Relaxed structures from a DFT study of an adlayer of WCp on Si-terminated tetragonal WSi2(112)

They can include metastable forms and reference structures, such as a clean host or a free molecule. Learned potentials proposed many of the starting structures, and made any amorphous part.

A slab (C30H30Si80W38), relaxed in rev-vdW-DF2 with the first 64 atoms held:
178
Lattice="12.8777 0 0 -0.055 12.8776 0 0 0 27.5" pbc="T T F"
Si 3.079 3.092 6
Si 9.518 3.092 6
Si 6.285 6.311 6
Si 12.723 6.311 6
Si 3.051 9.531 6
Si 9.49 9.531 6
Si 6.257 12.75 6
Si 12.696 12.75 6
Si 5.51 2.3 6.67
Si 11.949 2.3 6.67
Si 2.277 5.519 6.67
Si 8.715 5.519 6.67
Si 5.482 8.739 6.67
Si 11.921 8.739 6.67
Si 2.249 11.958 6.67
Si 8.688 11.958 6.67
W 1.479 1.485 7.322
W 7.918 1.485 7.322
W 4.685 4.705 7.322
W 11.123 4.705 7.322
W 1.451 7.924 7.322
W 7.89 7.924 7.322
W 4.657 11.144 7.322
W 11.096 11.144 7.322
Si 3.887 0.671 7.973
Si 10.326 0.671 7.973
Si 0.654 3.89 7.973
Si 7.093 3.89 7.973
Si 3.86 7.109 7.973
Si 10.299 7.109 7.973
Si 0.626 10.329 7.973
Si 7.065 10.329 7.973
Si 3.085 3.098 8.643
Si 9.524 3.098 8.643
Si 6.29 6.317 8.643
Si 12.729 6.317 8.643
Si 3.057 9.537 8.643
Si 9.496 9.537 8.643
Si 6.263 12.756 8.643
Si 12.702 12.756 8.643
W 5.493 2.283 9.294
W 11.932 2.283 9.294
W 2.26 5.503 9.294
W 8.699 5.503 9.294
W 5.465 8.722 9.294
W 11.904 8.722 9.294
W 2.232 11.941 9.294
W 8.671 11.941 9.294
Si 1.462 1.469 9.946
Si 7.901 1.469 9.946
Si 4.668 4.688 9.946
Si 11.107 4.688 9.946
Si 1.435 7.907 9.946
Si 7.874 7.907 9.946
Si 4.64 11.127 9.946
Si 11.079 11.127 9.946
Si 3.893 0.676 10.616
Si 10.332 0.676 10.616
Si 0.66 3.896 10.616
Si 7.099 3.896 10.616
Si 3.866 7.115 10.616
Si 10.304 7.115 10.616
Si 0.632 10.335 10.616
Si 7.071 10.335 10.616
W 3.087 3.088 11.227
W 3.061 9.525 11.228
W 9.512 3.101 11.292
W 6.275 6.311 11.283
W 12.729 6.309 11.303
W 9.482 9.537 11.288
W 6.25 12.75 11.283
W 12.7 12.751 11.314
Si 2.263 11.93 11.845
Si 5.505 2.289 11.947
Si 11.925 2.282 11.881
Si 2.285 5.496 11.852
Si 11.895 8.723 11.87
Si 8.671 5.508 11.971
Si 5.471 8.726 11.955
Si 8.646 11.944 11.964
Si 7.894 1.474 12.628
Si 4.678 4.678 12.614
Si 11.105 4.71 12.619
Si 7.862 7.913 12.626
Si 4.648 11.115 12.627
Si 11.075 11.143 12.622
Si 1.492 1.491 12.66
Si 1.468 7.927 12.666
W 0.685 3.886 13.133
W 0.654 10.325 13.115
W 3.909 0.702 13.152
W 10.335 0.69 13.201
W 7.096 3.909 13.223
W 3.87 7.141 13.166
W 10.303 7.123 13.199
W 7.066 10.347 13.221
Si 3.028 3.021 13.919
Si 12.723 6.311 13.934
Si 2.984 9.476 13.931
Si 9.476 3.096 14.034
Si 9.454 9.518 14.032
Si 12.68 12.726 13.969
Si 6.21 6.26 14.139
Si 6.182 12.694 14.145
Si 11.956 2.402 14.343
Si 2.319 5.567 14.28
Si 11.963 8.803 14.313
Si 2.261 12.058 14.256
Si 5.573 2.365 14.532
Si 8.812 12.008 14.546
Si 8.839 5.588 14.577
Si 5.51 8.836 14.551
W 7.942 1.457 15.207
W 4.51 4.675 15.187
W 11.311 4.728 15.224
W 7.877 7.924 15.201
W 11.273 11.075 15.225
W 4.438 11.161 15.212
H 1.171 10.857 16.041
H 1.079 3.871 16.236
H 0.597 6.553 16.426
H 10.528 1.068 16.5
H 10.451 8.122 16.526
H 9.471 3.547 16.612
H 8.913 10.32 16.613
C 0.246 10.983 16.577
H 0.059 0.336 16.745
C 0.208 4.341 16.671
C 12.817 5.743 16.729
C 9.531 1.32 16.835
C 9.418 8.142 16.843
H 4.749 0.726 16.861
C 8.979 2.627 16.881
C 8.598 9.313 16.86
C 12.48 12.214 16.905
H 2.218 12.643 16.864
C 3.227 5.359 17.04
H 2.284 5.886 17.039
H 4.683 7.047 16.965
H 12.592 8.854 17.022
C 12.313 9.906 17.034
C 3.116 12.042 16.963
C 4.437 12.564 17.029
C 4.508 5.981 17.069
C 8.499 0.4 17.219
H 2.641 3.185 17.202
C 3.412 3.948 17.158
C 5.491 4.95 17.238
C 8.609 7.033 17.242
C 7.307 8.924 17.246
H 2.37 9.923 17.236
C 3.188 10.632 17.184
C 7.634 2.528 17.275
C 4.799 3.698 17.297
C 11.978 3.653 17.251
H 6.56 5.107 17.297
C 11.55 5.913 17.338
C 5.332 11.48 17.319
H 11.908 2.583 17.423
H 6.996 3.371 17.442
H 8.937 6.01 17.378
H 6.491 9.599 17.36
C 4.537 10.293 17.418
H 8.555 12.209 17.368
C 7.324 1.156 17.488
H 5.215 2.719 17.486
C 7.298 7.526 17.485
H 6.401 11.56 17.473
H 11.113 6.852 17.634
C 11.167 10.474 17.648
C 11.265 11.883 17.564
C 11.035 4.633 17.663
H 4.837 9.291 17.7
H 6.402 0.77 17.896
H 6.471 6.969 17.894
H 10.592 12.575 18.047
H 10.128 4.445 18.228
H 10.395 9.935 18.179

A slab (C30H30Si80W38), relaxed in rev-vdW-DF2 with the first 64 atoms held:
178
Lattice="12.8777 0 0 -0.055 12.8776 0 0 0 27.5" pbc="T T F"
Si 3.079 3.092 6
Si 9.518 3.092 6
Si 6.285 6.311 6
Si 12.723 6.311 6
Si 3.051 9.531 6
Si 9.49 9.531 6
Si 6.257 12.75 6
Si 12.696 12.75 6
Si 5.51 2.3 6.67
Si 11.949 2.3 6.67
Si 2.277 5.519 6.67
Si 8.715 5.519 6.67
Si 5.482 8.739 6.67
Si 11.921 8.739 6.67
Si 2.249 11.958 6.67
Si 8.688 11.958 6.67
W 1.479 1.485 7.322
W 7.918 1.485 7.322
W 4.685 4.705 7.322
W 11.123 4.705 7.322
W 1.451 7.924 7.322
W 7.89 7.924 7.322
W 4.657 11.144 7.322
W 11.096 11.144 7.322
Si 3.887 0.671 7.973
Si 10.326 0.671 7.973
Si 0.654 3.89 7.973
Si 7.093 3.89 7.973
Si 3.86 7.109 7.973
Si 10.299 7.109 7.973
Si 0.626 10.329 7.973
Si 7.065 10.329 7.973
Si 3.085 3.098 8.643
Si 9.524 3.098 8.643
Si 6.29 6.317 8.643
Si 12.729 6.317 8.643
Si 3.057 9.537 8.643
Si 9.496 9.537 8.643
Si 6.263 12.756 8.643
Si 12.702 12.756 8.643
W 5.493 2.283 9.294
W 11.932 2.283 9.294
W 2.26 5.503 9.294
W 8.699 5.503 9.294
W 5.465 8.722 9.294
W 11.904 8.722 9.294
W 2.232 11.941 9.294
W 8.671 11.941 9.294
Si 1.462 1.469 9.946
Si 7.901 1.469 9.946
Si 4.668 4.688 9.946
Si 11.107 4.688 9.946
Si 1.435 7.907 9.946
Si 7.874 7.907 9.946
Si 4.64 11.127 9.946
Si 11.079 11.127 9.946
Si 3.893 0.676 10.616
Si 10.332 0.676 10.616
Si 0.66 3.896 10.616
Si 7.099 3.896 10.616
Si 3.866 7.115 10.616
Si 10.304 7.115 10.616
Si 0.632 10.335 10.616
Si 7.071 10.335 10.616
W 9.527 3.085 11.234
W 9.498 9.528 11.232
W 3.072 3.097 11.284
W 6.29 6.311 11.319
W 12.718 6.309 11.283
W 3.049 9.539 11.285
W 12.682 12.747 11.28
W 6.264 12.75 11.294
Si 5.486 2.29 11.872
Si 11.936 2.287 11.94
Si 8.724 5.492 11.852
Si 5.462 8.719 11.89
Si 11.914 8.725 11.942
Si 8.698 11.94 11.851
Si 2.242 5.501 11.973
Si 2.205 11.947 11.95
Si 1.46 1.479 12.6
Si 4.659 4.704 12.628
Si 11.114 4.674 12.626
Si 1.433 7.909 12.613
Si 11.085 11.108 12.648
Si 4.647 11.151 12.598
Si 7.931 1.49 12.68
Si 7.901 7.925 12.665
W 7.12 3.891 13.134
W 10.315 7.135 13.149
W 7.103 10.33 13.141
W 3.9 0.694 13.193
W 10.336 0.699 13.174
W 0.663 3.91 13.216
W 3.87 7.129 13.207
W 0.63 10.343 13.212
Si 9.447 9.453 13.912
Si 6.261 12.759 13.913
Si 9.447 3.034 13.955
Si 6.272 6.3 13.984
Si 3.027 9.531 13.995
Si 3.033 3.086 14.097
Si 12.67 6.253 14.121
Si 12.6 12.662 14.123
Si 5.52 2.382 14.322
Si 8.742 5.584 14.277
Si 8.763 11.973 14.283
Si 5.504 8.844 14.364
Si 11.965 2.398 14.491
Si 11.978 8.797 14.517
Si 2.369 12.026 14.507
Si 2.395 5.586 14.585
W 1.423 1.453 15.142
W 4.827 4.668 15.227
W 10.937 4.729 15.214
W 1.47 7.936 15.185
W 4.813 11.198 15.187
W 10.905 11.05 15.275
H 7.004 0.186 16.345
H 7.518 3.996 16.292
H 7.349 10.342 16.348
H 2.794 10.244 16.46
H 11.065 7.311 16.566
H 4.02 7.857 16.573
C 6.583 4.338 16.715
H 6.744 6.592 16.708
H 8.83 9.342 16.749
C 6.492 10.872 16.723
C 6.26 12.281 16.658
H 8.667 6.154 16.821
C 2.352 9.312 16.773
C 9.618 5.647 16.922
C 6.165 5.691 16.893
C 10.895 6.286 16.872
C 2.999 8.049 16.871
H 8.45 12.082 16.868
H 0.119 12.388 16.926
C 0.175 1.736 17.037
H 11.997 1.944 16.996
H 1.204 3.75 17.018
H 0.269 9.927 17.033
C 9.56 10.118 16.965
C 9.373 11.54 16.963
C 0.718 0.427 17.056
C 2.476 1.897 17.149
C 1.269 2.668 17.073
C 5.522 3.482 17.144
C 0.997 9.143 17.104
C 2.123 0.527 17.152
H 3.48 2.285 17.152
H 5.594 2.401 17.22
C 4.963 12.519 17.175
H 2.721 12.555 17.185
H 4.564 0.615 17.28
C 9.823 4.285 17.307
C 11.883 5.319 17.252
H 0.071 5.472 17.337
C 2.023 7.092 17.303
C 5.36 10.255 17.32
C 4.852 5.663 17.423
C 10.884 9.866 17.393
C 10.594 12.15 17.359
H 10.795 0.337 17.507
H 9.06 3.534 17.483
C 11.207 4.111 17.545
H 2.203 6.045 17.528
C 0.786 7.781 17.453
C 4.44 4.312 17.565
H 11.303 8.89 17.596
H 5.27 9.206 17.579
C 4.421 11.275 17.608
C 11.509 11.109 17.67
H 4.307 6.512 17.799
H 12.751 7.371 17.855
H 11.654 3.25 18.013
H 3.509 4.001 18.024
H 3.49 11.129 18.145
H 12.458 11.227 18.176

A slab (C30H30Si80W38), relaxed in rev-vdW-DF2 with the first 64 atoms held:
178
Lattice="12.8777 0 0 -0.055 12.8776 0 0 0 27.5" pbc="T T F"
Si 3.079 3.092 6
Si 9.518 3.092 6
Si 6.285 6.311 6
Si 12.723 6.311 6
Si 3.051 9.531 6
Si 9.49 9.531 6
Si 6.257 12.75 6
Si 12.696 12.75 6
Si 5.51 2.3 6.67
Si 11.949 2.3 6.67
Si 2.277 5.519 6.67
Si 8.715 5.519 6.67
Si 5.482 8.739 6.67
Si 11.921 8.739 6.67
Si 2.249 11.958 6.67
Si 8.688 11.958 6.67
W 1.479 1.485 7.322
W 7.918 1.485 7.322
W 4.685 4.705 7.322
W 11.123 4.705 7.322
W 1.451 7.924 7.322
W 7.89 7.924 7.322
W 4.657 11.144 7.322
W 11.096 11.144 7.322
Si 3.887 0.671 7.973
Si 10.326 0.671 7.973
Si 0.654 3.89 7.973
Si 7.093 3.89 7.973
Si 3.86 7.109 7.973
Si 10.299 7.109 7.973
Si 0.626 10.329 7.973
Si 7.065 10.329 7.973
Si 3.085 3.098 8.643
Si 9.524 3.098 8.643
Si 6.29 6.317 8.643
Si 12.729 6.317 8.643
Si 3.057 9.537 8.643
Si 9.496 9.537 8.643
Si 6.263 12.756 8.643
Si 12.702 12.756 8.643
W 5.493 2.283 9.294
W 11.932 2.283 9.294
W 2.26 5.503 9.294
W 8.699 5.503 9.294
W 5.465 8.722 9.294
W 11.904 8.722 9.294
W 2.232 11.941 9.294
W 8.671 11.941 9.294
Si 1.462 1.469 9.946
Si 7.901 1.469 9.946
Si 4.668 4.688 9.946
Si 11.107 4.688 9.946
Si 1.435 7.907 9.946
Si 7.874 7.907 9.946
Si 4.64 11.127 9.946
Si 11.079 11.127 9.946
Si 3.893 0.676 10.616
Si 10.332 0.676 10.616
Si 0.66 3.896 10.616
Si 7.099 3.896 10.616
Si 3.866 7.115 10.616
Si 10.304 7.115 10.616
Si 0.632 10.335 10.616
Si 7.071 10.335 10.616
W 6.295 6.305 11.231
W 6.264 12.747 11.228
W 3.086 3.09 11.29
W 9.505 3.09 11.283
W 12.713 6.316 11.287
W 3.053 9.533 11.318
W 9.485 9.53 11.284
W 12.694 12.757 11.289
Si 5.518 2.28 11.846
Si 5.496 8.71 11.838
Si 2.245 5.507 11.866
Si 8.704 5.505 11.94
Si 2.224 11.937 11.898
Si 8.686 11.949 11.941
Si 11.903 2.29 11.97
Si 11.884 8.72 11.973
Si 1.463 1.488 12.596
Si 7.918 1.461 12.631
Si 11.1 4.692 12.637
Si 1.422 7.918 12.628
Si 7.879 7.897 12.633
Si 11.079 11.129 12.624
Si 4.702 4.711 12.666
Si 4.666 11.148 12.659
W 3.925 0.669 13.148
W 3.885 7.111 13.113
W 7.089 10.363 13.144
W 10.332 0.69 13.219
W 0.66 3.903 13.194
W 7.099 3.924 13.175
W 10.302 7.127 13.216
W 0.638 10.345 13.214
Si 3.089 3.1 13.893
Si 6.221 12.673 13.899
Si 6.197 6.269 13.952
Si 3.023 9.5 13.981
Si 12.666 12.757 14.023
Si 12.689 6.28 14.096
Si 9.423 9.471 14.145
Si 9.441 3.022 14.168
Si 5.479 8.851 14.24
Si 5.58 2.307 14.272
Si 2.327 5.571 14.302
Si 2.271 12.07 14.386
Si 8.704 5.623 14.48
Si 8.758 12.016 14.514
Si 12.048 2.393 14.575
Si 12.045 8.785 14.575
W 7.731 1.416 15.229
W 1.629 1.564 15.176
W 11.073 4.715 15.214
W 1.612 7.825 15.229
W 7.641 7.987 15.227
W 11.124 11.132 15.197
H 4.372 7.963 16.112
H 3.92 3.253 16.306
H 12.719 0.36 16.573
C 3.099 2.622 16.637
H 1.505 4.132 16.622
H 9.677 6.829 16.61
C 3.427 7.912 16.619
H 7.808 10.528 16.735
H 0.765 10.726 16.702
H 5.148 2.124 16.806
H 5.369 9.527 16.77
H 5.831 12.381 16.772
C 6.525 0.368 16.946
H 3.924 0.531 16.88
C 6.143 1.74 16.895
C 1.798 3.123 16.877
H 3.23 5.702 16.896
C 10.26 5.988 16.933
H 12.247 6.918 16.91
C 6.271 8.938 16.907
H 2.845 10.061 16.913
C 12.628 11.027 16.931
C 12.124 12.354 16.859
C 3.103 1.23 16.962
C 2.792 6.695 16.974
C 2.592 9.005 17.001
C 7.576 9.496 16.968
H 10.177 0.334 17.106
H 8.785 4.316 17.111
C 9.807 4.652 17.148
C 11.652 6.029 17.068
C 10.748 12.336 17.146
C 7.27 2.541 17.224
C 6.37 7.544 17.218
C 7.889 0.329 17.339
H 7.217 3.619 17.317
H 5.563 6.823 17.282
C 11.535 10.175 17.293
C 0.998 2.063 17.402
C 10.957 3.857 17.406
C 12.094 4.713 17.368
C 8.481 8.459 17.356
C 10.376 10.99 17.432
C 1.815 0.899 17.46
C 8.355 1.666 17.515
C 7.72 7.261 17.513
H 11.579 9.107 17.481
H 10.975 2.797 17.63
C 1.552 7.028 17.571
C 1.418 8.443 17.579
H 9.538 8.569 17.561
H 8.378 12.306 17.569
H 0.209 4.425 17.658
H 12.855 2.133 17.756
H 9.42 10.649 17.796
H 1.475 12.806 17.85
H 9.322 1.958 17.9
H 8.08 6.305 17.869
H 0.88 6.329 18.046
H 0.618 8.988 18.06

A slab (C35H35Si80W39), relaxed in rev-vdW-DF2 with the first 64 atoms held:
189
Lattice="12.8777 0 0 -0.055 12.8776 0 0 0 27.5" pbc="T T F"
Si 3.079 3.092 6
Si 9.518 3.092 6
Si 6.285 6.311 6
Si 12.723 6.311 6
Si 3.051 9.531 6
Si 9.49 9.531 6
Si 6.257 12.75 6
Si 12.696 12.75 6
Si 5.51 2.3 6.67
Si 11.949 2.3 6.67
Si 2.277 5.519 6.67
Si 8.715 5.519 6.67
Si 5.482 8.739 6.67
Si 11.921 8.739 6.67
Si 2.249 11.958 6.67
Si 8.688 11.958 6.67
W 1.479 1.485 7.322
W 7.918 1.485 7.322
W 4.685 4.705 7.322
W 11.123 4.705 7.322
W 1.451 7.924 7.322
W 7.89 7.924 7.322
W 4.657 11.144 7.322
W 11.096 11.144 7.322
Si 3.887 0.671 7.973
Si 10.326 0.671 7.973
Si 0.654 3.89 7.973
Si 7.093 3.89 7.973
Si 3.86 7.109 7.973
Si 10.299 7.109 7.973
Si 0.626 10.329 7.973
Si 7.065 10.329 7.973
Si 3.085 3.098 8.643
Si 9.524 3.098 8.643
Si 6.29 6.317 8.643
Si 12.729 6.317 8.643
Si 3.057 9.537 8.643
Si 9.496 9.537 8.643
Si 6.263 12.756 8.643
Si 12.702 12.756 8.643
W 5.493 2.283 9.294
W 11.932 2.283 9.294
W 2.26 5.503 9.294
W 8.699 5.503 9.294
W 5.465 8.722 9.294
W 11.904 8.722 9.294
W 2.232 11.941 9.294
W 8.671 11.941 9.294
Si 1.462 1.469 9.946
Si 7.901 1.469 9.946
Si 4.668 4.688 9.946
Si 11.107 4.688 9.946
Si 1.435 7.907 9.946
Si 7.874 7.907 9.946
Si 4.64 11.127 9.946
Si 11.079 11.127 9.946
Si 3.893 0.676 10.616
Si 10.332 0.676 10.616
Si 0.66 3.896 10.616
Si 7.099 3.896 10.616
Si 3.866 7.115 10.616
Si 10.304 7.115 10.616
Si 0.632 10.335 10.616
Si 7.071 10.335 10.616
W 3.043 9.536 11.241
W 9.492 9.533 11.225
W 3.077 3.092 11.297
W 9.53 3.085 11.275
W 6.293 6.311 11.319
W 12.727 6.314 11.294
W 6.256 12.74 11.266
W 12.684 12.75 11.274
Si 5.485 2.271 11.947
Si 8.717 5.493 11.883
Si 5.466 8.719 11.882
Si 11.909 8.735 11.921
Si 8.683 11.941 11.914
Si 2.2 11.955 11.927
Si 11.939 2.272 11.974
Si 2.256 5.499 11.968
Si 4.638 11.148 12.537
Si 1.456 1.48 12.623
Si 7.911 1.467 12.561
Si 4.678 4.686 12.637
Si 11.141 4.697 12.625
Si 1.451 7.925 12.609
Si 7.904 7.924 12.673
Si 11.078 11.13 12.655
W 7.08 10.333 13.142
W 3.893 0.676 13.186
W 10.339 0.671 13.197
W 0.67 3.918 13.231
W 7.12 3.881 13.168
W 3.878 7.129 13.172
W 10.321 7.137 13.154
W 0.623 10.351 13.176
Si 3.063 9.535 13.879
Si 9.439 9.477 13.851
Si 9.511 3.061 13.982
Si 6.292 6.265 13.968
Si 6.204 12.708 14.028
Si 3.048 3.078 14.104
Si 12.745 6.316 14.067
Si 12.559 12.645 14.223
Si 8.797 5.548 14.341
Si 5.521 8.813 14.353
Si 2.317 12.009 14.445
Si 8.702 12.011 14.438
Si 5.574 2.374 14.51
Si 12.012 2.416 14.55
Si 12.015 8.788 14.466
Si 2.38 5.654 14.568
W 7.901 1.474 15.105
W 4.637 11.083 15.082
W 1.459 1.41 15.186
W 4.764 4.721 15.223
W 11.087 4.825 15.239
W 1.578 8.11 15.219
W 10.867 10.952 15.293
H 5.017 7.366 16.257
H 8.694 9.04 16.345
H 6.757 10.913 16.269
H 0.816 10.748 16.401
H 10.085 2.86 16.455
H 7.622 3.966 16.502
H 12.453 7.109 16.459
C 9.162 2.386 16.736
C 4.985 6.39 16.721
H 9.717 7.106 16.676
C 2.74 9.627 16.658
C 9.477 9.698 16.722
C 1.339 9.859 16.733
H 3.488 10.441 16.661
C 7.867 2.958 16.791
C 11.82 6.31 16.817
H 9.897 0.373 16.906
H 7.164 5.991 16.918
C 10.401 6.306 16.924
H 11.206 8.362 16.928
H 5.145 0.057 16.951
C 9.057 1.022 17.024
H 3.842 1.758 16.955
H 1.955 3.676 17.013
C 10.822 9.356 17.01
C 5.945 10.851 16.997
C 2.775 1.59 17.058
C 1.769 2.614 17.097
C 3.838 5.628 17.122
C 6.142 5.648 17.068
H 2.809 5.935 17.084
C 9.302 11.051 17.1
H 8.353 11.549 17.09
C 2.119 0.33 17.16
C 0.716 0.564 17.23
C 6.955 1.919 17.169
C 0.503 1.971 17.215
C 3.008 8.363 17.223
H 2.548 12.245 17.23
C 7.697 0.724 17.325
H 12.418 2.448 17.274
H 0.474 4.771 17.312
C 12.309 5.051 17.255
H 12.764 12.686 17.284
H 5.896 2.018 17.366
C 0.77 8.713 17.36
C 5.089 11.938 17.393
C 10.018 5.056 17.462
H 3.989 8.024 17.477
C 1.787 7.781 17.629
C 11.466 10.492 17.583
C 10.527 11.53 17.65
C 11.186 4.288 17.673
C 4.308 4.421 17.696
C 5.715 4.474 17.719
H 9.014 4.764 17.733
H 12.66 8.583 17.749
H 7.207 12.678 17.678
H 6.35 8.877 17.973
C 5.834 9.838 17.994
H 12.442 10.548 18.04
H 11.19 3.321 18.163
H 3.708 3.655 18.17
H 6.345 3.775 18.241
H 1.641 6.866 18.194
H 10.704 12.458 18.18
C 4.486 11.568 18.619
C 4.958 10.29 18.988
H 3.775 12.169 19.184
H 4.651 9.733 19.871

A slab (C35H35Si80W39), relaxed in rev-vdW-DF2 with the first 64 atoms held:
189
Lattice="12.8777 0 0 -0.055 12.8776 0 0 0 27.5" pbc="T T F"
Si 3.079 3.092 6
Si 9.518 3.092 6
Si 6.285 6.311 6
Si 12.723 6.311 6
Si 3.051 9.531 6
Si 9.49 9.531 6
Si 6.257 12.75 6
Si 12.696 12.75 6
Si 5.51 2.3 6.67
Si 11.949 2.3 6.67
Si 2.277 5.519 6.67
Si 8.715 5.519 6.67
Si 5.482 8.739 6.67
Si 11.921 8.739 6.67
Si 2.249 11.958 6.67
Si 8.688 11.958 6.67
W 1.479 1.485 7.322
W 7.918 1.485 7.322
W 4.685 4.705 7.322
W 11.123 4.705 7.322
W 1.451 7.924 7.322
W 7.89 7.924 7.322
W 4.657 11.144 7.322
W 11.096 11.144 7.322
Si 3.887 0.671 7.973
Si 10.326 0.671 7.973
Si 0.654 3.89 7.973
Si 7.093 3.89 7.973
Si 3.86 7.109 7.973
Si 10.299 7.109 7.973
Si 0.626 10.329 7.973
Si 7.065 10.329 7.973
Si 3.085 3.098 8.643
Si 9.524 3.098 8.643
Si 6.29 6.317 8.643
Si 12.729 6.317 8.643
Si 3.057 9.537 8.643
Si 9.496 9.537 8.643
Si 6.263 12.756 8.643
Si 12.702 12.756 8.643
W 5.493 2.283 9.294
W 11.932 2.283 9.294
W 2.26 5.503 9.294
W 8.699 5.503 9.294
W 5.465 8.722 9.294
W 11.904 8.722 9.294
W 2.232 11.941 9.294
W 8.671 11.941 9.294
Si 1.462 1.469 9.946
Si 7.901 1.469 9.946
Si 4.668 4.688 9.946
Si 11.107 4.688 9.946
Si 1.435 7.907 9.946
Si 7.874 7.907 9.946
Si 4.64 11.127 9.946
Si 11.079 11.127 9.946
Si 3.893 0.676 10.616
Si 10.332 0.676 10.616
Si 0.66 3.896 10.616
Si 7.099 3.896 10.616
Si 3.866 7.115 10.616
Si 10.304 7.115 10.616
Si 0.632 10.335 10.616
Si 7.071 10.335 10.616
W 9.495 9.533 11.221
W 3.081 3.099 11.299
W 9.525 3.082 11.263
W 6.289 6.316 11.304
W 12.717 6.31 11.284
W 3.039 9.536 11.283
W 6.258 12.743 11.264
W 12.693 12.752 11.282
Si 5.481 2.277 11.939
Si 8.718 5.487 11.856
Si 5.454 8.731 11.872
Si 11.914 8.731 11.925
Si 8.684 11.935 11.898
Si 11.935 2.277 11.978
Si 2.244 5.503 11.96
Si 2.218 11.949 11.978
Si 7.912 1.485 12.54
Si 1.471 1.479 12.634
Si 4.678 4.702 12.626
Si 11.126 4.684 12.624
Si 1.43 7.916 12.624
Si 4.635 11.147 12.612
Si 11.085 11.133 12.591
Si 7.9 7.937 12.661
W 7.106 3.88 13.14
W 10.313 7.135 13.134
W 7.091 10.336 13.13
W 3.914 0.682 13.211
W 10.327 0.687 13.186
W 0.662 3.908 13.223
W 3.866 7.133 13.179
W 0.629 10.352 13.203
Si 6.283 6.313 13.936
Si 9.43 9.459 13.898
Si 9.473 3.055 14.015
Si 3.006 9.529 14.031
Si 6.252 12.746 13.964
Si 3.083 3.086 14.067
Si 12.673 6.261 14.097
Si 12.633 12.697 14.129
Si 8.735 5.604 14.274
Si 5.506 8.823 14.318
Si 8.715 12.017 14.406
Si 5.618 2.35 14.509
Si 2.394 5.595 14.541
Si 11.986 8.787 14.464
Si 11.992 2.427 14.577
Si 2.394 12.027 14.582
W 7.963 1.455 15.125
W 10.951 11.054 15.143
W 1.474 1.488 15.209
W 4.841 4.752 15.217
W 10.935 4.794 15.235
W 1.449 7.919 15.212
W 4.836 11.104 15.223
H 7.566 4.35 16.151
H 4.055 7.855 16.278
H 11.749 7.305 16.466
H 7.323 9.904 16.464
H 7.204 12.593 16.469
C 6.636 4.613 16.636
H 6.738 6.856 16.606
H 2.697 10.171 16.639
H 3.949 2.113 16.696
H 2.014 3.987 16.691
H 9.11 6.843 16.708
C 3.078 7.961 16.726
C 6.397 11.919 16.734
H 10.217 1.976 16.849
H 7.692 2.74 16.811
C 6.186 5.946 16.835
C 11.294 6.391 16.815
C 6.486 10.506 16.793
C 2.909 1.941 16.936
C 1.878 2.938 16.93
C 9.903 6.127 16.911
C 2.365 9.182 16.913
H 11.331 0.336 17.106
H 9.119 9.424 17.093
C 11.295 9.868 17.105
C 9.91 10.167 17.075
C 12.024 11.101 17.119
H 0.222 11.224 17.086
C 9.764 11.58 17.113
C 11.064 12.158 17.116
C 0.656 2.292 17.248
C 5.642 3.723 17.151
C 12.006 5.216 17.229
C 2.231 6.896 17.175
H 11.688 8.873 17.212
H 8.84 12.123 17.242
C 5.131 12.319 17.226
H 4.856 0.464 17.341
C 2.307 0.697 17.259
C 8.032 1.814 17.328
H 5.734 2.654 17.254
H 12.573 2.761 17.32
H 0.203 5.097 17.289
H 2.495 5.852 17.257
C 9.749 4.793 17.381
C 5.272 10.025 17.352
H 2.745 12.623 17.355
C 0.921 0.914 17.453
C 4.932 5.873 17.475
C 1.141 8.873 17.525
C 9.458 1.697 17.578
H 8.828 4.291 17.644
C 11.035 4.253 17.598
C 4.571 4.511 17.638
H 5.059 8.997 17.615
C 4.443 11.145 17.63
C 1.044 7.478 17.673
H 0.218 0.179 17.806
H 4.396 6.706 17.892
H 0.456 9.584 17.945
H 11.184 3.303 18.089
H 3.697 4.14 18.163
H 0.248 6.966 18.193
H 3.502 11.099 18.165
C 7.382 1.45 18.574
H 6.315 1.455 18.776
C 9.639 1.222 18.861
H 10.592 0.98 19.332
C 8.355 1.066 19.473
H 8.175 0.692 20.48
